Relaxed crystal structures

BaO2 (Pa-3), relaxed in r2SCAN:
{"group": "Pa-3", "cell": {"a": 6.113}, "sites": [["Ba", "4a", 0, 0, 0], ["O", "8c", 0.4296, 0.4296, 0.4296]]}
